Relaxed surfaces of Bi12HfO20 (I23)

Miller indices refer to the conventional cell with roughly a = 10.3 Å. A slab's termination, or an adsorbate's site, needn't be the most stable one. Unless it was free, the lattice is the bulk crystal's, which may come from another functional.

A (301) slab (36 Bi, 3 Hf and 60 O atoms), relaxed in r2SCAN with the first 39 atoms held:
99
Lattice="10.2628 0 0 5.1314 16.2268 0 0 0 24.624" pbc="T T F"
O 4 3.961 10.497
Bi 8.41 13.423 10.545
Bi 12.116 13.688 10.633
Bi 1.853 2.539 10.745
Bi 8.41 2.803 10.834
O 4 12.266 10.881
O 10.401 1.14 11.031
Bi 6.947 9.915 11.143
O 13.493 15.387 11.109
Bi 3.315 9.827 11.408
O 11.639 10.557 11.358
O 7.033 4.448 11.472
Bi 4.992 0.486 11.603
O 8.887 10.47 11.621
O 6.262 14.412 11.597
O 10.124 3.751 11.902
Bi 10.402 5.805 11.873
O 7.661 7.547 11.951
O 2.602 7.81 12.038
Hf 5.131 12.981 12.312
O 7.733 1.926 12.586
O 2.53 2.189 12.673
O 4.993 5.985 12.722
Bi 5.271 3.931 12.751
Bi 10.123 9.25 13.021
O 6.262 11.551 13.027
O 8.887 15.493 13.003
O 1.901 5.288 13.152
Bi 13.578 16.136 13.216
O 11.639 15.406 13.266
O 13.493 10.576 13.515
Bi 6.947 16.048 13.481
O 5.27 8.596 13.592
O 14.263 13.697 13.742
Bi 3.278 6.933 13.79
Bi 6.984 7.197 13.879
Bi 12.116 12.275 13.991
O 9.132 5.775 14.127
Bi 8.41 12.539 14.079
Bi 2.702 8.525 7.563
Bi 6.316 9.008 7.62
O 5.843 11.016 7.565
O 3.969 2.314 7.754
Bi 3.089 0.386 8.145
O 2.838 6.368 8.147
O 10.894 7.863 8.093
Bi 10.882 5.831 8.271
O 1.211 1.048 8.411
Bi 11.889 16.181 8.378
O 6.203 4.757 8.59
O 8.566 0.84 8.669
O 4.619 8.393 8.688
O 12.724 14.258 8.733
Bi 5.597 12.694 8.764
O 7.441 14.027 8.785
Hf 5.126 3.224 9.023
O 12.541 9.95 9.007
O 7.562 8.982 9.249
Bi 10.435 10.343 9.6
O 10.184 12.429 9.586
Bi 15.222 15.912 9.597
O 6.187 1.751 9.798
O 9.175 5.694 9.787
Bi 7.16 6.187 10.11
O 11.814 5.548 10.223
Bi 3.591 6.189 10.157
O 6.926 11.866 10.183
O 10.569 15.256 10.163
O 3.274 0.812 10.266
O 6.683 4.188 14.401
O 8.405 8.924 14.358
O 6.926 14.097 14.441
Bi 2.029 3.549 14.514
Bi 8.723 3.547 14.467
O 10.569 10.707 14.461
O 4.044 4.042 14.836
O 11.318 7.985 14.826
Bi 4.959 10.051 15.027
O 10.184 13.534 15.038
Bi 10.435 15.62 15.024
O 2.431 0.755 15.375
Hf 10.257 6.513 15.601
O 12.541 16.012 15.617
O 7.441 11.936 15.839
O 9.751 1.343 15.936
O 12.724 11.705 15.891
Bi 5.597 13.269 15.86
O 11.334 4.979 16.034
O 3.435 8.896 15.955
O 6.343 8.688 16.213
Bi 11.889 9.782 16.246
Bi 5.75 3.905 16.353
O 5.763 1.873 16.531
O 7.969 3.368 16.477
Bi 8.22 9.35 16.479
O 9.1 7.422 16.87
Bi 1.185 0.728 17.004
Bi 7.833 1.211 17.061
O 5.843 14.947 17.059

A (301) slab (36 Bi, 3 Hf and 60 O atoms), relaxed in r2SCAN with the first 50 atoms held:
99
Lattice="10.2628 0 0 5.1314 16.2268 0 0 0 24.624" pbc="T T F"
Bi 2.702 8.525 6.313
O 5.843 11.016 6.315
Bi 6.316 9.008 6.37
O 3.969 2.314 6.504
O 10.894 7.863 6.843
Bi 3.089 0.386 6.895
O 2.838 6.368 6.897
Bi 10.882 5.831 7.021
Bi 11.889 16.181 7.128
O 1.211 1.048 7.161
O 6.203 4.757 7.34
O 8.566 0.84 7.419
O 4.619 8.393 7.438
Bi 5.597 12.694 7.514
O 7.441 14.027 7.535
O 12.724 14.258 7.483
Hf 5.126 3.224 7.773
O 12.541 9.95 7.757
O 7.562 8.982 7.999
Bi 10.435 10.343 8.35
O 10.184 12.429 8.336
Bi 15.222 15.912 8.347
O 6.187 1.751 8.548
O 9.175 5.694 8.537
Bi 3.591 6.189 8.907
Bi 7.16 6.187 8.86
O 6.926 11.866 8.933
O 10.569 15.256 8.913
O 3.274 0.812 9.016
O 11.814 5.548 8.973
O 4 3.961 9.247
Bi 8.41 13.423 9.295
Bi 12.116 13.688 9.383
Bi 1.853 2.539 9.495
Bi 8.41 2.803 9.584
O 4 12.266 9.631
O 10.401 1.14 9.781
Bi 6.947 9.915 9.893
O 13.493 15.387 9.859
O 11.639 10.557 10.108
O 7.033 4.448 10.222
Bi 3.315 9.827 10.158
O 6.262 14.412 10.347
Bi 4.992 0.486 10.353
O 8.887 10.47 10.371
Bi 10.402 5.805 10.623
O 10.124 3.751 10.652
O 7.661 7.547 10.701
O 2.602 7.81 10.788
Hf 5.131 12.981 11.062
O 7.75 2.013 11.44
O 2.542 2.085 11.419
Bi 5.276 3.878 11.519
O 4.982 5.944 11.486
O 8.792 15.479 11.621
Bi 10.066 9.139 11.731
O 6.299 11.575 11.791
O 11.466 15.346 11.792
O 1.969 5.199 11.89
Bi 13.505 15.924 11.996
Bi 6.859 16.167 12.028
O 13.648 10.823 12.073
O 5.197 8.581 12.172
O 14.154 13.732 12.457
Bi 3.231 6.959 12.619
Bi 6.807 7.173 12.575
Bi 12.22 12.346 12.795
O 9.163 5.489 12.925
Bi 8.285 12.455 12.985
Bi 8.696 3.305 13.126
O 8.361 8.956 13.092
O 6.695 4.071 13.191
O 10.76 10.552 13.16
O 6.835 14.088 13.165
Bi 2.035 3.532 13.299
O 11.236 7.786 13.488
O 4.069 3.918 13.61
Bi 4.962 10.088 13.632
Bi 10.256 15.587 13.64
O 10.056 13.518 13.814
O 2.38 0.768 13.994
O 12.409 15.757 14.208
Hf 10.227 6.34 14.348
O 3.342 8.88 14.33
O 9.73 0.766 14.746
O 12.805 11.64 14.661
O 6.253 8.563 14.806
O 7.32 11.976 14.798
Bi 5.718 13.414 14.829
O 11.47 4.957 14.85
Bi 11.845 9.754 14.896
Bi 5.761 3.623 15.117
O 5.662 1.585 15.23
O 7.943 2.941 15.179
Bi 8.136 9.169 15.222
O 9.009 7.276 15.575
Bi 1.3 0.698 15.735
Bi 7.761 0.848 15.752
O 6.473 14.879 16.06

A (301) slab with OH added as an adsorbate (36 Bi, 1 H, 3 Hf and 61 O atoms, net moment 1 μB), relaxed in r2SCAN with the first 50 atoms held:
101
Lattice="10.2628 0 0 5.1314 16.2268 0 0 0 24.624" pbc="T T F"
Bi 2.702 8.525 6.313
O 5.843 11.016 6.315
Bi 6.316 9.008 6.37
O 3.969 2.314 6.504
O 10.894 7.863 6.843
Bi 3.089 0.386 6.895
O 2.838 6.368 6.897
Bi 10.882 5.831 7.021
Bi 11.889 16.181 7.128
O 1.211 1.048 7.161
O 6.203 4.757 7.34
O 8.566 0.84 7.419
O 4.619 8.393 7.438
Bi 5.597 12.694 7.514
O 7.441 14.027 7.535
O 12.724 14.258 7.483
Hf 5.126 3.224 7.773
O 12.541 9.95 7.757
O 7.562 8.982 7.999
Bi 10.435 10.343 8.35
O 10.184 12.429 8.336
Bi 15.222 15.912 8.347
O 6.187 1.751 8.548
O 9.175 5.694 8.537
Bi 3.591 6.189 8.907
Bi 7.16 6.187 8.86
O 6.926 11.866 8.933
O 10.569 15.256 8.913
O 3.274 0.812 9.016
O 11.814 5.548 8.973
O 4 3.961 9.247
Bi 8.41 13.423 9.295
Bi 12.116 13.688 9.383
Bi 1.853 2.539 9.495
Bi 8.41 2.803 9.584
O 4 12.266 9.631
O 10.401 1.14 9.781
Bi 6.947 9.915 9.893
O 13.493 15.387 9.859
O 11.639 10.557 10.108
O 7.033 4.448 10.222
Bi 3.315 9.827 10.158
O 6.262 14.412 10.347
Bi 4.992 0.486 10.353
O 8.887 10.47 10.371
Bi 10.402 5.805 10.623
O 10.124 3.751 10.652
O 7.661 7.547 10.701
O 2.602 7.81 10.788
Hf 5.131 12.981 11.062
O 7.624 1.893 11.311
O 2.55 2.094 11.438
O 4.956 5.933 11.381
Bi 5.365 3.887 11.563
O 8.811 15.461 11.638
O 1.963 5.191 11.824
Bi 10.062 9.166 11.812
O 6.372 11.673 11.826
O 11.481 15.378 11.809
Bi 13.471 16.179 11.922
O 3.488 10.984 12.004
Bi 6.852 16.022 12.049
O 5.091 8.566 12.206
Bi 3.381 6.904 12.532
Bi 7.063 7.151 12.655
O 14.542 13.778 12.713
O 9.053 5.971 12.873
Bi 8.319 12.425 12.894
Bi 12.126 12.407 12.936
O 8.206 9.171 13.04
Bi 1.991 3.411 13.075
O 10.757 10.683 13.164
O 6.582 4.4 13.298
O 7.063 14.152 13.364
O 3.944 3.94 13.541
Bi 8.827 3.706 13.592
Bi 4.777 10.093 13.57
O 10.954 8.042 13.664
Bi 10.32 15.564 13.66
O 10.289 13.48 13.871
O 2.152 0.924 13.985
O 12.402 15.925 14.216
O 3.254 8.845 14.271
O 9.469 1.482 14.56
O 12.979 11.592 14.626
O 7.445 11.72 14.602
Bi 5.45 13.416 14.562
Hf 9.985 6.58 14.681
O 10.345 4.623 14.832
Bi 11.775 9.633 14.992
O 5.627 1.784 15.072
Bi 5.586 3.86 15.12
O 6.013 9.126 15.066
Bi 8.023 9.519 15.172
O 8.29 7.327 15.253
O 7.728 3.353 15.429
Bi 0.925 0.906 15.618
O 5.409 15.182 15.641
Bi 7.6 1.133 15.723
O 11.238 7.334 16.17
H 11.352 7.053 17.077

A (301) slab with OH added as an adsorbate (36 Bi, 1 H, 3 Hf and 61 O atoms, net moment 1 μB), relaxed in r2SCAN with the first 50 atoms held:
101
Lattice="10.2628 0 0 5.1314 16.2268 0 0 0 24.624" pbc="T T F"
Bi 2.702 8.525 6.313
O 5.843 11.016 6.315
Bi 6.316 9.008 6.37
O 3.969 2.314 6.504
O 10.894 7.863 6.843
Bi 3.089 0.386 6.895
O 2.838 6.368 6.897
Bi 10.882 5.831 7.021
Bi 11.889 16.181 7.128
O 1.211 1.048 7.161
O 6.203 4.757 7.34
O 8.566 0.84 7.419
O 4.619 8.393 7.438
Bi 5.597 12.694 7.514
O 7.441 14.027 7.535
O 12.724 14.258 7.483
Hf 5.126 3.224 7.773
O 12.541 9.95 7.757
O 7.562 8.982 7.999
Bi 10.435 10.343 8.35
O 10.184 12.429 8.336
Bi 15.222 15.912 8.347
O 6.187 1.751 8.548
O 9.175 5.694 8.537
Bi 3.591 6.189 8.907
Bi 7.16 6.187 8.86
O 6.926 11.866 8.933
O 10.569 15.256 8.913
O 3.274 0.812 9.016
O 11.814 5.548 8.973
O 4 3.961 9.247
Bi 8.41 13.423 9.295
Bi 12.116 13.688 9.383
Bi 1.853 2.539 9.495
Bi 8.41 2.803 9.584
O 4 12.266 9.631
O 10.401 1.14 9.781
Bi 6.947 9.915 9.893
O 13.493 15.387 9.859
O 11.639 10.557 10.108
O 7.033 4.448 10.222
Bi 3.315 9.827 10.158
O 6.262 14.412 10.347
Bi 4.992 0.486 10.353
O 8.887 10.47 10.371
Bi 10.402 5.805 10.623
O 10.124 3.751 10.652
O 7.661 7.547 10.701
O 2.602 7.81 10.788
Hf 5.131 12.981 11.062
O 2.55 2.054 11.409
O 7.8 2.032 11.453
O 5.055 5.997 11.548
Bi 5.248 3.879 11.645
O 8.839 15.44 11.641
Bi 10.057 9.115 11.737
O 6.344 11.551 11.753
O 11.502 15.368 11.819
O 1.93 5.237 11.868
O 3.465 10.879 12.038
Bi 13.533 15.888 11.98
Bi 6.935 16.157 12.063
O 5.197 8.607 12.236
O 14.068 13.726 12.365
Bi 3.269 6.957 12.628
Bi 6.797 7.162 12.565
O 9.132 5.586 12.832
Bi 8.114 12.263 12.859
Bi 12.252 12.288 12.854
Bi 8.658 3.319 13.021
O 8.36 9.167 13.102
O 10.916 10.492 13.109
O 6.759 13.984 13.118
O 5.155 1.647 13.272
Bi 1.968 3.607 13.282
O 6.719 4.062 13.288
H 4.182 1.536 13.401
O 11.224 7.812 13.527
O 3.94 4.137 13.561
O 10.429 13.234 13.575
Bi 10.393 15.371 13.72
Bi 4.98 10.076 13.758
O 2.65 0.807 13.972
O 12.536 15.389 14.246
Hf 10.16 6.365 14.317
O 3.368 8.83 14.383
O 12.866 11.572 14.688
O 7.291 11.792 14.69
O 7.86 2.182 14.826
O 11.331 4.926 14.844
O 6.254 8.655 14.901
Bi 11.851 9.682 14.909
Bi 5.73 2.806 14.998
Bi 5.915 13.631 15.027
O 5.172 15.906 15.033
Bi 8.148 9.27 15.251
O 8.953 7.312 15.523
Bi 1.818 0.414 15.824
Bi 7.861 0.314 15.882
O 5.809 0.829 15.932
O 7.493 14.645 15.934

A (301) slab with OH added as an adsorbate (36 Bi, 1 H, 3 Hf and 61 O atoms, net moment 1 μB), relaxed in r2SCAN with the first 50 atoms held:
101
Lattice="10.2628 0 0 5.1314 16.2268 0 0 0 24.624" pbc="T T F"
Bi 2.702 8.525 6.313
O 5.843 11.016 6.315
Bi 6.316 9.008 6.37
O 3.969 2.314 6.504
O 10.894 7.863 6.843
Bi 3.089 0.386 6.895
O 2.838 6.368 6.897
Bi 10.882 5.831 7.021
Bi 11.889 16.181 7.128
O 1.211 1.048 7.161
O 6.203 4.757 7.34
O 8.566 0.84 7.419
O 4.619 8.393 7.438
Bi 5.597 12.694 7.514
O 7.441 14.027 7.535
O 12.724 14.258 7.483
Hf 5.126 3.224 7.773
O 12.541 9.95 7.757
O 7.562 8.982 7.999
Bi 10.435 10.343 8.35
O 10.184 12.429 8.336
Bi 15.222 15.912 8.347
O 6.187 1.751 8.548
O 9.175 5.694 8.537
Bi 3.591 6.189 8.907
Bi 7.16 6.187 8.86
O 6.926 11.866 8.933
O 10.569 15.256 8.913
O 3.274 0.812 9.016
O 11.814 5.548 8.973
O 4 3.961 9.247
Bi 8.41 13.423 9.295
Bi 12.116 13.688 9.383
Bi 1.853 2.539 9.495
Bi 8.41 2.803 9.584
O 4 12.266 9.631
O 10.401 1.14 9.781
Bi 6.947 9.915 9.893
O 13.493 15.387 9.859
O 11.639 10.557 10.108
O 7.033 4.448 10.222
Bi 3.315 9.827 10.158
O 6.262 14.412 10.347
Bi 4.992 0.486 10.353
O 8.887 10.47 10.371
Bi 10.402 5.805 10.623
O 10.124 3.751 10.652
O 7.661 7.547 10.701
O 2.602 7.81 10.788
Hf 5.131 12.981 11.062
O 7.762 1.896 11.321
O 2.537 2.026 11.411
O 4.995 5.943 11.523
Bi 5.253 3.877 11.554
O 8.806 15.45 11.621
Bi 10.054 9.128 11.747
O 6.266 11.531 11.746
O 1.991 5.186 11.879
O 11.518 15.317 11.895
Bi 13.492 16.003 11.949
O 13.644 10.876 12.067
Bi 6.883 16.151 12.055
O 5.191 8.567 12.183
O 14.12 13.762 12.425
Bi 3.237 6.972 12.629
Bi 6.828 7.159 12.578
Bi 12.224 12.367 12.8
O 9.177 5.478 12.93
Bi 8.246 12.417 12.968
O 8.334 8.98 13.092
O 6.738 14.014 13.114
Bi 8.623 3.124 13.248
O 6.678 3.959 13.221
O 10.754 10.56 13.156
Bi 2.024 3.584 13.326
O 11.195 7.798 13.494
O 4.065 3.935 13.616
Bi 4.974 10.089 13.629
O 7.624 1.017 13.677
Bi 10.229 15.587 13.704
O 9.863 13.554 13.85
O 2.564 0.576 13.987
Hf 10.202 6.325 14.346
O 3.317 8.909 14.295
O 12.755 11.679 14.69
O 11.536 4.998 14.833
O 6.23 8.569 14.815
O 7.267 11.917 14.777
Bi 11.821 9.761 14.89
Bi 5.767 13.434 14.904
O 12.104 15.011 14.913
O 9.979 0.635 14.989
Bi 5.796 3.638 15.2
Bi 8.118 9.164 15.232
O 5.667 1.613 15.431
O 7.993 3.112 15.362
H 11.933 14.228 15.451
O 8.971 7.269 15.562
Bi 1.597 0.582 15.814
Bi 7.852 0.882 15.752
O 6.79 14.755 16.098

A (301) slab (36 Bi, 3 Hf and 60 O atoms), relaxed in r2SCAN with the first 50 atoms held:
99
Lattice="10.2628 0 0 5.1314 16.2268 0 0 0 24.624" pbc="T T F"
Bi 2.702 8.525 6.313
O 5.843 11.016 6.315
Bi 6.316 9.008 6.37
O 3.969 2.314 6.504
O 10.894 7.863 6.843
Bi 3.089 0.386 6.895
O 2.838 6.368 6.897
Bi 10.882 5.831 7.021
Bi 11.889 16.181 7.128
O 1.211 1.048 7.161
O 6.203 4.757 7.34
O 8.566 0.84 7.419
O 4.619 8.393 7.438
Bi 5.597 12.694 7.514
O 7.441 14.027 7.535
O 12.724 14.258 7.483
Hf 5.126 3.224 7.773
O 12.541 9.95 7.757
O 7.562 8.982 7.999
Bi 10.435 10.343 8.35
O 10.184 12.429 8.336
Bi 15.222 15.912 8.347
O 6.187 1.751 8.548
O 9.175 5.694 8.537
Bi 3.591 6.189 8.907
Bi 7.16 6.187 8.86
O 6.926 11.866 8.933
O 10.569 15.256 8.913
O 3.274 0.812 9.016
O 11.814 5.548 8.973
O 4 3.961 9.247
Bi 8.41 13.423 9.295
Bi 12.116 13.688 9.383
Bi 1.853 2.539 9.495
Bi 8.41 2.803 9.584
O 4 12.266 9.631
O 10.401 1.14 9.781
Bi 6.947 9.915 9.893
O 13.493 15.387 9.859
O 11.639 10.557 10.108
O 7.033 4.448 10.222
Bi 3.315 9.827 10.158
O 6.262 14.412 10.347
Bi 4.992 0.486 10.353
O 8.887 10.47 10.371
Bi 10.402 5.805 10.623
O 10.124 3.751 10.652
O 7.661 7.547 10.701
O 2.602 7.81 10.788
Hf 5.131 12.981 11.062
O 7.671 1.891 11.34
O 2.583 2.109 11.423
O 4.99 5.94 11.477
Bi 5.373 3.885 11.582
O 8.804 15.451 11.611
Bi 10.057 9.163 11.74
O 6.378 11.65 11.74
O 11.479 15.371 11.797
O 1.929 5.222 11.908
Bi 13.47 16.144 11.924
O 13.654 10.86 12.037
Bi 6.846 16.013 12.018
O 5.158 8.611 12.156
Bi 3.268 6.953 12.594
Bi 6.834 7.194 12.586
O 14.465 13.663 12.721
O 8.969 5.852 12.843
Bi 8.324 12.428 12.939
Bi 12.228 12.353 12.859
Bi 2.018 3.362 13.102
O 8.351 9.06 13.093
O 10.815 10.583 13.152
O 6.623 4.23 13.33
O 6.997 14.139 13.276
Bi 8.837 3.552 13.621
O 3.965 3.89 13.587
O 11.275 7.794 13.639
Bi 4.936 10.099 13.634
Bi 10.297 15.544 13.643
O 10.188 13.477 13.819
O 2.184 0.911 13.972
O 12.395 15.864 14.224
Hf 10.012 6.447 14.366
O 3.365 8.875 14.365
O 9.493 1.371 14.585
Bi 5.503 13.364 14.609
O 12.831 11.619 14.689
O 7.349 11.831 14.652
O 10.455 4.58 14.811
O 6.214 8.704 14.851
Bi 11.849 9.707 14.917
O 5.634 1.698 15.178
Bi 5.612 3.768 15.155
Bi 8.075 9.382 15.218
O 7.774 3.242 15.462
Bi 0.993 0.876 15.638
O 8.845 7.401 15.562
O 5.609 15.126 15.727
Bi 7.617 1.018 15.763

A (301) slab (36 Bi, 3 Hf and 60 O atoms), relaxed in HSE06+D4 with the first 50 atoms held:
99
Lattice="10.2628 0 0 5.1314 16.2268 0 0 0 24.624" pbc="T T F"
Bi 2.702 8.525 6.313
O 5.843 11.016 6.315
Bi 6.316 9.008 6.37
O 3.969 2.314 6.504
O 10.894 7.863 6.843
Bi 3.089 0.386 6.895
O 2.838 6.368 6.897
Bi 10.882 5.831 7.021
Bi 11.889 16.181 7.128
O 1.211 1.048 7.161
O 6.203 4.757 7.34
O 8.566 0.84 7.419
O 4.619 8.393 7.438
Bi 5.597 12.694 7.514
O 7.441 14.027 7.535
O 12.724 14.258 7.483
Hf 5.126 3.224 7.773
O 12.541 9.95 7.757
O 7.562 8.982 7.999
Bi 10.435 10.343 8.35
O 10.184 12.429 8.336
Bi 15.222 15.912 8.347
O 6.187 1.751 8.548
O 9.175 5.694 8.537
Bi 3.591 6.189 8.907
Bi 7.16 6.187 8.86
O 6.926 11.866 8.933
O 10.569 15.256 8.913
O 3.274 0.812 9.016
O 11.814 5.548 8.973
O 4 3.961 9.247
Bi 8.41 13.423 9.295
Bi 12.116 13.688 9.383
Bi 1.853 2.539 9.495
Bi 8.41 2.803 9.584
O 4 12.266 9.631
O 10.401 1.14 9.781
Bi 6.947 9.915 9.893
O 13.493 15.387 9.859
O 11.639 10.557 10.108
O 7.033 4.448 10.222
Bi 3.315 9.827 10.158
O 6.262 14.412 10.347
Bi 4.992 0.486 10.353
O 8.887 10.47 10.371
Bi 10.402 5.805 10.623
O 10.124 3.751 10.652
O 7.661 7.547 10.701
O 2.602 7.81 10.788
Hf 5.131 12.981 11.062
O 7.774 2.008 11.423
O 2.53 2.087 11.4
Bi 5.278 3.887 11.484
O 4.972 5.937 11.456
O 8.788 15.486 11.582
Bi 10.053 9.124 11.687
O 6.281 11.555 11.771
O 11.465 15.361 11.761
O 1.958 5.202 11.873
O 13.653 10.824 12.048
Bi 13.5 15.913 11.973
Bi 6.86 16.161 11.981
O 5.208 8.586 12.128
O 14.127 13.727 12.43
Bi 6.793 7.179 12.543
Bi 3.218 6.948 12.59
Bi 12.215 12.319 12.73
O 9.155 5.501 12.886
Bi 8.283 12.477 12.915
O 8.373 8.937 13.047
Bi 8.694 3.32 13.079
O 6.694 4.072 13.137
O 10.774 10.523 13.091
O 6.799 14.063 13.093
Bi 2.036 3.54 13.254
O 11.243 7.766 13.43
O 4.061 3.913 13.557
Bi 4.96 10.072 13.58
Bi 10.264 15.574 13.592
O 10.037 13.52 13.734
O 2.361 0.715 13.945
O 3.33 8.888 14.25
O 12.394 15.74 14.167
Hf 10.226 6.341 14.305
O 9.697 0.812 14.638
O 12.769 11.631 14.594
O 6.264 8.57 14.741
O 7.353 11.989 14.721
Bi 5.708 13.359 14.746
O 11.464 4.953 14.791
Bi 11.84 9.747 14.82
Bi 5.762 3.623 15.038
O 5.681 1.596 15.125
O 7.932 2.954 15.11
Bi 8.139 9.172 15.152
O 9.015 7.301 15.516
Bi 1.243 0.678 15.638
Bi 7.75 0.867 15.664
O 6.356 14.869 15.96

A (301) slab with OH added as an adsorbate (36 Bi, 1 H, 3 Hf and 61 O atoms, net moment 1 μB), relaxed in HSE06+D4 with the first 50 atoms held:
101
Lattice="10.2628 0 0 5.1314 16.2268 0 0 0 24.624" pbc="T T F"
Bi 2.702 8.525 6.313
O 5.843 11.016 6.315
Bi 6.316 9.008 6.37
O 3.969 2.314 6.504
O 10.894 7.863 6.843
Bi 3.089 0.386 6.895
O 2.838 6.368 6.897
Bi 10.882 5.831 7.021
Bi 11.889 16.181 7.128
O 1.211 1.048 7.161
O 6.203 4.757 7.34
O 8.566 0.84 7.419
O 4.619 8.393 7.438
Bi 5.597 12.694 7.514
O 7.441 14.027 7.535
O 12.724 14.258 7.483
Hf 5.126 3.224 7.773
O 12.541 9.95 7.757
O 7.562 8.982 7.999
Bi 10.435 10.343 8.35
O 10.184 12.429 8.336
Bi 15.222 15.912 8.347
O 6.187 1.751 8.548
O 9.175 5.694 8.537
Bi 3.591 6.189 8.907
Bi 7.16 6.187 8.86
O 6.926 11.866 8.933
O 10.569 15.256 8.913
O 3.274 0.812 9.016
O 11.814 5.548 8.973
O 4 3.961 9.247
Bi 8.41 13.423 9.295
Bi 12.116 13.688 9.383
Bi 1.853 2.539 9.495
Bi 8.41 2.803 9.584
O 4 12.266 9.631
O 10.401 1.14 9.781
Bi 6.947 9.915 9.893
O 13.493 15.387 9.859
O 11.639 10.557 10.108
O 7.033 4.448 10.222
Bi 3.315 9.827 10.158
O 6.262 14.412 10.347
Bi 4.992 0.486 10.353
O 8.887 10.47 10.371
Bi 10.402 5.805 10.623
O 10.124 3.751 10.652
O 7.661 7.547 10.701
O 2.602 7.81 10.788
Hf 5.131 12.981 11.062
O 7.643 1.879 11.288
O 4.902 5.909 11.312
O 2.544 2.116 11.418
Bi 5.352 3.89 11.513
O 8.807 15.471 11.602
O 1.93 5.206 11.837
Bi 10.055 9.146 11.76
O 6.375 11.668 11.809
O 11.484 15.4 11.778
Bi 13.473 16.18 11.888
O 3.526 10.981 11.989
Bi 6.859 16.018 12.009
O 5.085 8.556 12.162
Bi 3.396 6.898 12.496
Bi 7.094 7.146 12.643
O 14.532 13.78 12.696
O 9.028 5.978 12.819
Bi 8.296 12.423 12.815
Bi 12.081 12.396 12.878
Bi 1.995 3.427 13.038
O 8.212 9.15 12.987
O 10.754 10.659 13.089
O 6.57 4.421 13.224
O 7.034 14.125 13.295
Bi 8.82 3.72 13.51
O 3.939 3.951 13.485
Bi 4.774 10.065 13.507
O 10.946 8.035 13.606
Bi 10.34 15.546 13.618
O 10.307 13.471 13.783
O 2.133 0.882 13.942
O 3.236 8.87 14.207
O 12.391 15.896 14.185
O 9.442 1.481 14.451
O 7.508 11.691 14.527
Bi 5.428 13.414 14.495
Hf 9.984 6.585 14.628
O 12.89 11.601 14.573
O 10.333 4.625 14.732
O 5.657 1.803 14.935
Bi 11.761 9.657 14.907
Bi 5.595 3.866 15.025
O 6.017 9.158 15.004
Bi 8.031 9.533 15.092
O 8.278 7.337 15.158
O 7.73 3.369 15.33
Bi 0.874 0.893 15.524
O 5.361 15.178 15.535
Bi 7.594 1.154 15.621
O 11.198 7.314 16.136
H 11.298 7.04 17.044
